Relaxed surfaces of Te2Cu2Co7Fe (P-3m1)

Miller indices refer to the conventional cell with roughly a = 4.0 Å, c = 25.7 Å. A slab's termination, or an adsorbate's site, needn't be the most stable one. Unless it was free, the lattice is the bulk crystal's, which may come from another functional.

A (0001) slab (14 Co, 4 Cu, 2 Fe and 4 Te atoms, net moment 32.2 μB), relaxed in RPBE:
24
Lattice="4.0346 0 0 -2.0173 3.4941 0 0 0 36.8489" pbc="T T F"
Te 2.017 1.165 6.012
Cu 0 0 7.142
Co 0 2.329 8.158
Co 2.017 1.165 8.763
Co 0 0 9.731
Fe 0 2.329 10.515
Co 2.017 1.165 11.28
Co 0 0 12.169
Co 0 2.329 12.921
Co 2.017 1.165 13.719
Cu 0 0 14.706
Te 0 2.329 15.762
Te 2.017 1.165 21.087
Cu 0 0 22.142
Co 0 2.329 23.129
Co 2.017 1.165 23.928
Co 0 0 24.68
Co 0 2.329 25.569
Fe 2.017 1.165 26.334
Co 0 0 27.118
Co 0 2.329 28.086
Co 2.017 1.165 28.691
Cu 0 0 29.707
Te 0 2.329 30.837

A (0001) slab with CO added as an adsorbate (1 C, 42 Co, 12 Cu, 6 Fe, 1 O and 12 Te atoms, net moment 97.5 μB), relaxed in RPBE with the first 36 atoms held:
74
Lattice="0 6.9881 0 -6.0519 3.4941 0 0 0 36.8489" pbc="T T F"
Te -2.017 1.165 4.762
Te -4.035 4.659 4.762
Te 0 4.659 4.762
Cu 0 0 5.892
Cu -2.017 3.494 5.892
Cu -4.035 6.988 5.892
Co -4.035 2.329 6.908
Co 0 2.329 6.908
Co -2.017 5.823 6.908
Co -2.017 1.165 7.513
Co -4.035 4.659 7.513
Co 0 4.659 7.513
Co 0 0 8.481
Co -2.017 3.494 8.481
Co -4.035 6.988 8.481
Fe -4.035 2.329 9.265
Fe 0 2.329 9.265
Fe -2.017 5.823 9.265
Co -2.017 1.165 10.03
Co -4.035 4.659 10.03
Co 0 4.659 10.03
Co 0 0 10.919
Co -2.017 3.494 10.919
Co -4.035 6.988 10.919
Co -4.035 2.329 11.671
Co 0 2.329 11.671
Co -2.017 5.823 11.671
Co -2.017 1.165 12.469
Co -4.035 4.659 12.469
Co 0 4.659 12.469
Cu 0 0 13.456
Cu -2.017 3.494 13.456
Cu -4.035 6.988 13.456
Te -4.035 2.329 14.512
Te 0 2.329 14.512
Te -2.017 5.823 14.512
Te -2.017 1.165 19.839
Te -4.035 4.659 19.839
Te 0 4.659 19.84
Cu 0 0 20.899
Cu -2.018 3.494 20.899
Cu -4.034 6.989 20.899
Co -4.035 2.33 21.888
Co 0 2.33 21.886
Co -2.017 5.824 21.888
Co -2.017 1.165 22.682
Co -4.035 4.659 22.682
Co 0 4.659 22.683
Co 0 0 23.437
Co -2.018 3.494 23.436
Co -4.034 6.989 23.436
Co -4.035 2.33 24.325
Co 0 2.33 24.324
Co -2.017 5.824 24.325
Fe -2.017 1.165 25.093
Fe -4.035 4.659 25.093
Fe 0 4.659 25.093
Co 0 0 25.881
Co -2.018 3.495 25.881
Co -4.034 6.989 25.881
Co -4.035 2.33 26.842
Co 0 2.33 26.839
Co -2.017 5.824 26.842
Co -2.017 1.166 27.453
Co -4.035 4.66 27.453
Co 0 4.658 27.454
Cu -2.018 3.495 28.468
Cu -4.033 6.989 28.468
Cu 0 6.987 28.468
Te -4.035 2.33 29.599
Te 0 2.33 29.596
Te -2.017 5.824 29.599
C -6.01 5.832 34.225
O -5.724 6.743 34.848

A (0001) slab (42 Co, 12 Cu, 6 Fe and 12 Te atoms, net moment 97.5 μB), relaxed in RPBE with the first 36 atoms held:
72
Lattice="0 6.9881 0 -6.0519 3.4941 0 0 0 36.8489" pbc="T T F"
Te -2.017 1.165 4.762
Te -4.035 4.659 4.762
Te 0 4.659 4.762
Cu 0 0 5.892
Cu -2.017 3.494 5.892
Cu -4.035 6.988 5.892
Co -4.035 2.329 6.908
Co 0 2.329 6.908
Co -2.017 5.823 6.908
Co -2.017 1.165 7.513
Co -4.035 4.659 7.513
Co 0 4.659 7.513
Co 0 0 8.481
Co -2.017 3.494 8.481
Co -4.035 6.988 8.481
Fe -4.035 2.329 9.265
Fe 0 2.329 9.265
Fe -2.017 5.823 9.265
Co -2.017 1.165 10.03
Co -4.035 4.659 10.03
Co 0 4.659 10.03
Co 0 0 10.919
Co -2.017 3.494 10.919
Co -4.035 6.988 10.919
Co -4.035 2.329 11.671
Co 0 2.329 11.671
Co -2.017 5.823 11.671
Co -2.017 1.165 12.469
Co -4.035 4.659 12.469
Co 0 4.659 12.469
Cu 0 0 13.456
Cu -2.017 3.494 13.456
Cu -4.035 6.988 13.456
Te -4.035 2.329 14.512
Te 0 2.329 14.512
Te -2.017 5.823 14.512
Te -2.017 1.165 19.839
Te -4.035 4.659 19.839
Te 0 4.659 19.84
Cu 0 0 20.899
Cu -2.018 3.494 20.899
Cu -4.034 6.989 20.899
Co -4.035 2.33 21.888
Co 0 2.33 21.886
Co -2.017 5.824 21.888
Co -2.017 1.165 22.682
Co -4.035 4.659 22.682
Co 0 4.659 22.683
Co 0 0 23.437
Co -2.018 3.494 23.436
Co -4.034 6.989 23.436
Co -4.035 2.33 24.325
Co 0 2.33 24.324
Co -2.017 5.824 24.325
Fe -2.017 1.165 25.093
Fe -4.035 4.659 25.093
Fe 0 4.659 25.093
Co 0 0 25.881
Co -2.018 3.495 25.881
Co -4.034 6.989 25.881
Co -4.035 2.33 26.842
Co 0 2.33 26.839
Co -2.017 5.824 26.842
Co -2.017 1.166 27.453
Co -4.035 4.66 27.453
Co 0 4.658 27.454
Cu -2.018 3.495 28.468
Cu -4.033 6.989 28.468
Cu 0 6.987 28.468
Te -4.035 2.33 29.599
Te 0 2.33 29.596
Te -2.017 5.824 29.599
